Relaxed structures: P-1 HfZrO4(001) [baddeleyite (001)] on Fm-3m ZrO2(110)

2 cells of HfZrO4(001) on 3 of ZrO2(110), with [100] along [001]; the film is strained by +3.8% and −0.7% in the plane and −1.6% along its normal. The learned potential PET-MAD placed the film on the substrate, for up to three pairs of terminations. DFT then relaxed up to 6 Å on each side of the interface, with the rest of the substrate held and the rest of the film rigid, and the same atoms of each slab alone.

The interface (16 Hf, 130 O and 49 Zr atoms), relaxed in r2SCAN+rVV10:
195
Lattice="0 5.0807 0 -10.7778 0 0 0 0 53.76" pbc="T T F"
O -8.981 1.227 6.826
O -5.389 1.227 6.826
O -1.796 1.227 6.826
O -8.982 3.863 6.825
O -5.389 3.863 6.825
O -1.797 3.863 6.825
Zr -7.184 5.079 7.089
Zr -3.592 5.079 7.089
Zr 0.001 5.079 7.089
Zr -8.98 2.539 8.479
Zr -5.387 2.539 8.479
Zr -1.795 2.539 8.479
O -7.184 1.272 8.662
O -3.592 1.272 8.662
O 0.001 1.272 8.662
O -10.776 3.796 8.661
O -7.184 3.796 8.661
O -3.591 3.796 8.661
Zr -7.186 0 10.529
Zr -3.593 0 10.529
Zr 0 0 10.529
O -8.981 1.271 10.456
O -5.388 1.271 10.456
O -1.796 1.271 10.456
O -8.981 3.819 10.456
O -5.389 3.819 10.456
O -1.796 3.819 10.456
O -7.185 1.27 12.244
O -3.593 1.27 12.244
O 0 1.27 12.244
Zr -8.982 2.54 12.244
Zr -5.389 2.54 12.244
Zr -1.796 2.54 12.244
O -7.185 3.811 12.244
O -3.593 3.811 12.244
O 0 3.811 12.244
Zr -7.185 0 14.041
Zr -3.593 0 14.041
Zr 0 0 14.041
O -8.982 1.27 14.041
O -5.389 1.27 14.041
O -1.796 1.27 14.041
O -8.982 3.811 14.041
O -5.389 3.811 14.041
O -1.796 3.811 14.041
O -7.185 1.27 15.837
O -3.593 1.27 15.837
O 0 1.27 15.837
Zr -8.982 2.54 15.837
Zr -5.389 2.54 15.837
Zr -1.796 2.54 15.837
O -7.185 3.811 15.837
O -3.593 3.811 15.837
O 0 3.811 15.837
Zr -7.185 0 17.633
Zr -3.593 0 17.633
Zr 0 0 17.633
O -8.982 1.27 17.633
O -5.389 1.27 17.633
O -1.796 1.27 17.633
O -8.982 3.811 17.633
O -5.389 3.811 17.633
O -1.796 3.811 17.633
O -7.185 1.27 19.43
O -3.593 1.27 19.43
O 0 1.27 19.43
Zr -8.982 2.54 19.43
Zr -5.389 2.54 19.43
Zr -1.796 2.54 19.43
O -7.185 3.811 19.43
O -3.593 3.811 19.43
O 0 3.811 19.43
O -1.776 3.978 21.118
Zr -7.207 0.002 21.15
O -5.523 1.329 21.219
O -8.807 1.387 21.238
O -5.33 3.865 21.187
Zr -3.547 5.07 21.245
Zr -0.044 0.034 21.266
O -1.849 1.393 21.339
O -9.058 3.895 21.267
Zr -5.379 2.633 22.917
O -3.494 3.646 22.937
O -7.131 3.87 22.869
O -10.518 1.158 23.045
Zr -8.998 2.673 23.037
O -0.124 3.69 23.037
O -3.961 1.074 23.169
Zr -1.777 2.438 23.235
O -7.201 1.407 23.545
O -1.811 0.907 24.48
O -8.905 4.033 24.598
O -5.383 3.68 24.693
Zr -6.996 4.939 24.831
Zr -3.569 4.873 24.821
Zr -0.11 4.857 24.857
O -1.885 3.545 24.993
O -9.946 1.459 25.674
O -5.199 0.88 25.788
O -7.795 0.017 26.739
O -2.945 0.168 26.763
O -0.018 4.367 26.922
Zr -9.549 0.997 27.512
O -5.329 3.207 27.533
Zr -4.41 1.42 27.629
Hf -1.729 4.304 28.048
O -2.67 2.537 28.216
Hf -6.969 4.001 28.231
O -8.204 2.405 28.318
O -5.87 0.64 28.986
O -0.456 0.801 28.966
O -8.613 0.042 29.294
O -3.239 0.248 29.277
O -0.977 3.508 29.914
O -6.432 3.409 30.145
Hf -2.048 1.756 30.178
Hf -7.519 1.651 30.254
Zr -10.178 4.596 30.622
Zr -4.753 4.604 30.64
O -3.675 2.875 30.842
O -9.112 2.821 30.874
O -5.958 1.06 31.603
O -0.571 1.076 31.596
O -8.514 0.571 31.834
O -3.123 0.598 31.823
O -10.749 3.897 32.588
O -5.36 3.897 32.588
Zr -9.67 2.152 32.804
Zr -4.281 2.152 32.804
Hf -6.988 5.034 33.212
Hf -1.599 5.034 33.212
O -8.034 3.282 33.426
O -2.645 3.282 33.426
O -5.826 1.498 34.188
O -0.437 1.498 34.188
O -8.604 1.022 34.391
O -3.215 1.022 34.391
O -6.394 4.316 35.148
O -1.005 4.316 35.148
Hf -7.443 2.566 35.367
Hf -2.054 2.566 35.367
Zr -10.149 0.37 35.775
Zr -4.76 0.37 35.775
O -9.07 3.705 35.988
O -3.681 3.705 35.988
O -5.928 1.924 36.756
O -0.539 1.924 36.756
O -8.495 1.453 36.961
O -3.106 1.453 36.961
O -10.737 4.753 37.728
O -5.348 4.753 37.728
Zr -9.658 3.009 37.943
Zr -4.269 3.009 37.943
Hf -6.976 0.81 38.351
Hf -1.587 0.81 38.351
O -8.022 4.138 38.566
O -2.633 4.138 38.566
O -5.814 2.354 39.327
O -0.425 2.354 39.327
O -8.592 1.879 39.53
O -3.204 1.879 39.53
O -6.382 0.091 40.287
O -0.993 0.091 40.287
Hf -7.432 3.422 40.507
Hf -2.043 3.422 40.507
Zr -10.137 1.226 40.914
Zr -4.748 1.226 40.914
O -9.058 4.561 41.127
O -3.669 4.561 41.127
O -5.935 2.766 41.867
O -0.546 2.766 41.867
O -8.488 2.313 42.169
O -3.1 2.313 42.169
O -10.755 0.501 42.822
O -5.367 0.501 42.822
Zr -9.621 3.883 43.123
Zr -4.232 3.883 43.123
Hf -6.931 1.66 43.484
Hf -1.542 1.66 43.484
O -8.05 5.016 43.784
O -2.661 5.016 43.784
O -5.732 3.121 44.393
O -0.344 3.121 44.393
O -8.542 2.757 44.901
O -3.153 2.757 44.901
O -6.193 0.788 45.34
O -0.804 0.788 45.34
Hf -7.414 4.331 45.776
Hf -2.025 4.331 45.776
Zr -10.19 1.995 46.036
Zr -4.801 1.995 46.036
O -8.886 0.378 46.529
O -3.497 0.378 46.529
O -6.115 3.214 46.934
O -0.726 3.214 46.934

The strained slab of P-1 HfZrO4(001) [baddeleyite (001)] alone (16 Hf, 64 O and 16 Zr atoms), relaxed in r2SCAN+rVV10:
96
Lattice="0 5.0807 0 -10.7778 0 0 0 0 33.6" pbc="T T F"
O -7.961 4.973 6.688
O -3.041 0.227 6.751
O -0.042 4.445 6.97
O -5.42 2.928 7.123
Zr -9.46 0.731 7.557
Zr -4.193 1.449 7.735
Hf -6.882 3.895 7.973
Hf -1.724 4.448 8.015
O -8.194 2.361 8.259
O -2.647 2.644 8.269
O -5.801 0.503 8.846
O -0.471 0.846 9.033
O -8.624 0.01 9.265
O -3.209 0.339 9.338
O -6.323 3.319 9.943
O -0.983 3.57 9.951
Hf -7.529 1.677 10.174
Hf -1.992 1.817 10.243
Zr -10.187 4.614 10.636
Zr -4.771 4.608 10.604
O -9.07 2.849 10.861
O -3.666 2.909 10.854
O -5.961 1.055 11.543
O -0.541 1.115 11.628
O -8.506 0.588 11.81
O -3.101 0.631 11.839
O -10.747 3.91 12.579
O -5.359 3.91 12.579
Zr -9.668 2.166 12.794
Zr -4.279 2.166 12.794
Hf -6.986 5.048 13.202
Hf -1.597 5.048 13.202
O -8.032 3.296 13.417
O -2.643 3.296 13.417
O -5.824 1.512 14.178
O -0.435 1.512 14.178
O -8.603 1.036 14.381
O -3.214 1.036 14.381
O -6.392 4.33 15.138
O -1.003 4.33 15.138
Hf -7.442 2.58 15.358
Hf -2.053 2.58 15.358
Zr -10.147 0.384 15.766
Zr -4.758 0.384 15.766
O -9.068 3.719 15.978
O -3.679 3.719 15.978
O -5.927 1.938 16.747
O -0.538 1.938 16.747
O -8.494 1.467 16.952
O -3.105 1.467 16.952
O -10.736 4.766 17.718
O -5.347 4.766 17.718
Zr -9.657 3.022 17.934
Zr -4.268 3.022 17.934
Hf -6.974 0.824 18.341
Hf -1.586 0.824 18.341
O -8.021 4.152 18.556
O -2.632 4.152 18.556
O -5.813 2.368 19.318
O -0.424 2.368 19.318
O -8.591 1.893 19.52
O -3.202 1.893 19.52
O -6.381 0.105 20.277
O -0.992 0.105 20.277
Hf -7.43 3.436 20.497
Hf -2.041 3.436 20.497
Zr -10.136 1.24 20.905
Zr -4.747 1.24 20.905
O -9.057 4.575 21.117
O -3.668 4.575 21.117
O -5.934 2.78 21.858
O -0.545 2.78 21.858
O -8.487 2.327 22.159
O -3.098 2.327 22.159
O -10.754 0.514 22.812
O -5.365 0.514 22.812
Zr -9.62 3.897 23.114
Zr -4.231 3.897 23.114
Hf -6.93 1.674 23.474
Hf -1.541 1.674 23.474
O -8.049 5.03 23.774
O -2.66 5.03 23.774
O -5.731 3.135 24.383
O -0.342 3.135 24.383
O -8.541 2.771 24.891
O -3.152 2.771 24.891
O -6.192 0.802 25.33
O -0.803 0.802 25.33
Hf -7.412 4.345 25.766
Hf -2.024 4.345 25.766
Zr -10.188 2.009 26.027
Zr -4.8 2.009 26.027
O -8.885 0.392 26.52
O -3.496 0.392 26.52
O -6.113 3.228 26.925
O -0.725 3.228 26.925

The interface (16 Hf, 130 O and 49 Zr atoms), relaxed in r2SCAN+rVV10:
195
Lattice="0 5.0807 0 -10.7778 0 0 0 0 53.76" pbc="T T F"
O -8.981 1.227 6.784
O -5.389 1.227 6.784
O -1.796 1.227 6.784
O -8.982 3.863 6.784
O -5.389 3.863 6.784
O -1.797 3.863 6.784
Zr -7.184 5.079 7.047
Zr -3.592 5.079 7.047
Zr 0.001 5.079 7.047
Zr -8.98 2.539 8.438
Zr -5.387 2.539 8.438
Zr -1.795 2.539 8.438
O -7.184 1.272 8.621
O -3.592 1.272 8.621
O 0.001 1.272 8.621
O -10.776 3.796 8.62
O -7.184 3.796 8.62
O -3.591 3.796 8.62
O -8.981 1.271 10.414
O -5.388 1.271 10.414
O -1.796 1.271 10.414
O -8.981 3.819 10.414
O -5.389 3.819 10.414
O -1.796 3.819 10.414
Zr -7.186 0 10.488
Zr -3.593 0 10.488
Zr 0 0 10.488
O -7.185 1.27 12.203
O -3.593 1.27 12.203
O 0 1.27 12.203
Zr -8.982 2.54 12.203
Zr -5.389 2.54 12.203
Zr -1.796 2.54 12.203
O -7.185 3.811 12.203
O -3.593 3.811 12.203
O 0 3.811 12.203
Zr -7.185 0 13.999
Zr -3.593 0 13.999
Zr 0 0 13.999
O -8.982 1.27 13.999
O -5.389 1.27 13.999
O -1.796 1.27 13.999
O -8.982 3.811 13.999
O -5.389 3.811 13.999
O -1.796 3.811 13.999
O -7.185 1.27 15.796
O -3.593 1.27 15.796
O 0 1.27 15.796
Zr -8.982 2.54 15.796
Zr -5.389 2.54 15.796
Zr -1.796 2.54 15.796
O -7.185 3.811 15.796
O -3.593 3.811 15.796
O 0 3.811 15.796
Zr -7.185 0 17.592
Zr -3.593 0 17.592
Zr 0 0 17.592
O -8.982 1.27 17.592
O -5.389 1.27 17.592
O -1.796 1.27 17.592
O -8.982 3.811 17.592
O -5.389 3.811 17.592
O -1.796 3.811 17.592
O -7.185 1.27 19.388
O -3.593 1.27 19.388
O 0 1.27 19.388
Zr -8.982 2.54 19.388
Zr -5.389 2.54 19.388
Zr -1.796 2.54 19.388
O -7.185 3.811 19.388
O -3.593 3.811 19.388
O 0 3.811 19.388
O -1.831 4.062 21.047
O -5.366 4.02 21.083
Zr -3.598 5.06 21.143
Zr -7.15 0.039 21.179
Zr -0.05 0.035 21.153
O -9.009 1.433 21.155
O -8.968 3.978 21.22
O -5.486 1.448 21.279
O -1.642 1.5 21.269
O -0.104 3.679 22.845
Zr -8.989 2.683 22.878
O -7.072 3.62 22.892
O -3.592 3.59 22.948
O -3.503 1.076 22.96
O -7.481 1.094 23.176
Zr -5.335 2.417 23.165
Zr -1.795 2.381 23.226
O -10.583 1.189 23.258
O -5.347 1.093 24.675
O -9.02 3.877 24.671
Zr -7.018 4.854 24.699
Zr -3.6 4.94 24.669
Zr -0.144 4.873 24.712
O -1.806 3.768 24.758
O -5.329 3.7 24.861
O -1.87 1.21 24.95
O -7.692 0.619 26.353
O -0.064 0.233 26.676
O -3.441 5.051 26.732
O -6.254 3.183 27.51
Hf -1.826 1.156 27.599
O -0.903 2.903 27.584
Hf -7.233 1.529 27.957
Zr -4.537 4 28.11
Zr -10.171 4.031 28.164
O -3.467 2.323 28.298
O -8.962 2.431 28.358
O -5.713 0.571 29.019
O -0.454 0.567 29.143
O -2.925 0.045 29.277
O -8.344 0.114 29.271
O -10.598 3.39 30.131
O -5.164 3.365 30.096
Zr -4.096 1.59 30.248
Zr -9.557 1.601 30.297
Hf -6.822 4.478 30.648
Hf -1.484 4.494 30.701
O -7.855 2.715 30.853
O -2.49 2.722 30.903
O -5.677 0.941 31.633
O -0.295 0.961 31.682
O -8.463 0.466 31.856
O -3.07 0.457 31.861
O -6.253 3.757 32.618
O -0.864 3.757 32.618
Hf -7.302 2.007 32.837
Hf -1.913 2.007 32.837
Zr -10.008 4.892 33.245
Zr -4.619 4.892 33.245
O -8.928 3.147 33.458
O -3.54 3.147 33.458
O -5.787 1.365 34.226
O -0.398 1.365 34.226
O -8.354 0.894 34.432
O -2.965 0.894 34.432
O -10.596 4.194 35.198
O -5.207 4.194 35.198
Zr -9.517 2.45 35.413
Zr -4.128 2.45 35.413
Hf -6.835 0.251 35.821
Hf -1.446 0.251 35.821
O -7.881 3.58 36.036
O -2.492 3.58 36.036
O -5.673 1.796 36.797
O -0.284 1.796 36.797
O -8.451 1.32 37
O -3.062 1.32 37
O -6.241 4.613 37.757
O -0.852 4.613 37.757
Hf -7.291 2.863 37.977
Hf -1.902 2.863 37.977
Zr -9.996 0.667 38.385
Zr -4.607 0.667 38.385
O -8.917 4.003 38.597
O -3.528 4.003 38.597
O -5.775 2.222 39.366
O -0.387 2.222 39.366
O -8.342 1.75 39.571
O -2.953 1.75 39.571
O -10.584 5.05 40.337
O -5.195 5.05 40.337
Zr -9.505 3.306 40.553
Zr -4.116 3.306 40.553
Hf -6.823 1.107 40.961
Hf -1.434 1.107 40.961
O -7.869 4.436 41.175
O -2.48 4.436 41.175
O -5.632 2.627 41.903
O -0.243 2.627 41.903
O -8.412 2.174 42.211
O -3.023 2.174 42.211
O -6.183 0.346 42.85
O -0.794 0.346 42.85
Hf -7.296 3.73 43.158
Hf -1.907 3.73 43.158
Zr -9.999 1.488 43.514
Zr -4.611 1.488 43.514
O -8.846 4.87 43.831
O -3.457 4.87 43.831
O -5.812 2.961 44.421
O -0.423 2.961 44.421
O -8.335 2.643 44.958
O -2.946 2.643 44.958
O -10.738 0.632 45.379
O -5.349 0.632 45.379
Zr -9.48 4.207 45.867
Zr -4.091 4.207 45.867
Hf -6.719 1.866 46.056
Hf -1.33 1.866 46.056
O -8.022 0.3 46.599
O -2.633 0.3 46.599
O -5.431 3.079 46.982
O -0.042 3.079 46.982

The strained slab of P-1 HfZrO4(001) [baddeleyite (001)] alone (16 Hf, 64 O and 16 Zr atoms), relaxed in r2SCAN+rVV10:
96
Lattice="0 5.0807 0 -10.7778 0 0 0 0 33.6" pbc="T T F"
O -8.695 0.05 6.719
O -3.306 0.049 6.719
O -6.109 2.85 7.147
O -0.72 2.85 7.147
Hf -7.411 1.247 7.651
Hf -2.022 1.247 7.651
Zr -10.021 4.007 7.85
Zr -4.632 4.007 7.85
O -8.781 2.48 8.311
O -3.392 2.48 8.311
O -5.775 0.495 8.761
O -0.386 0.495 8.761
O -8.3 0.159 9.27
O -2.911 0.159 9.27
O -10.632 3.354 9.892
O -5.243 3.354 9.893
Zr -9.508 1.638 10.187
Zr -4.119 1.638 10.187
Hf -6.817 4.477 10.545
Hf -1.428 4.477 10.545
O -7.921 2.78 10.838
O -2.532 2.78 10.838
O -5.701 0.961 11.493
O -0.312 0.961 11.493
O -8.48 0.501 11.79
O -3.091 0.501 11.79
O -6.245 3.774 12.52
O -0.856 3.774 12.52
Hf -7.295 2.024 12.739
Hf -1.906 2.024 12.739
Zr -10 4.909 13.147
Zr -4.611 4.909 13.147
O -8.921 3.164 13.36
O -3.532 3.164 13.36
O -5.78 1.383 14.128
O -0.391 1.383 14.128
O -8.346 0.912 14.334
O -2.957 0.912 14.334
O -10.589 4.211 15.1
O -5.2 4.211 15.1
Zr -9.51 2.467 15.315
Zr -4.121 2.467 15.315
Hf -6.827 0.268 15.723
Hf -1.438 0.268 15.723
O -7.874 3.597 15.938
O -2.485 3.597 15.938
O -5.665 1.813 16.699
O -0.277 1.813 16.699
O -8.444 1.337 16.902
O -3.055 1.337 16.902
O -6.234 4.63 17.659
O -0.845 4.63 17.659
Hf -7.283 2.88 17.878
Hf -1.894 2.88 17.878
Zr -9.989 0.684 18.287
Zr -4.6 0.684 18.287
O -8.909 4.02 18.499
O -3.521 4.02 18.499
O -5.768 2.239 19.267
O -0.379 2.239 19.267
O -8.335 1.768 19.473
O -2.946 1.768 19.473
O -10.577 5.067 20.239
O -5.188 5.067 20.239
Zr -9.498 3.323 20.455
Zr -4.109 3.323 20.455
Hf -6.816 1.124 20.862
Hf -1.427 1.124 20.862
O -7.862 4.453 21.077
O -2.473 4.453 21.077
O -5.624 2.644 21.804
O -0.235 2.644 21.804
O -8.405 2.192 22.113
O -3.016 2.192 22.113
O -6.176 0.363 22.752
O -0.787 0.363 22.752
Hf -7.288 3.747 23.06
Hf -1.899 3.747 23.06
Zr -9.992 1.505 23.415
Zr -4.603 1.505 23.415
O -8.839 4.887 23.733
O -3.45 4.887 23.733
O -5.805 2.978 24.323
O -0.416 2.978 24.323
O -8.327 2.66 24.86
O -2.939 2.66 24.86
O -10.731 0.649 25.281
O -5.342 0.649 25.281
Zr -9.473 4.225 25.769
Zr -4.084 4.225 25.769
Hf -6.711 1.883 25.958
Hf -1.322 1.883 25.958
O -8.014 0.318 26.501
O -2.625 0.318 26.501
O -5.423 3.096 26.883
O -0.034 3.096 26.883
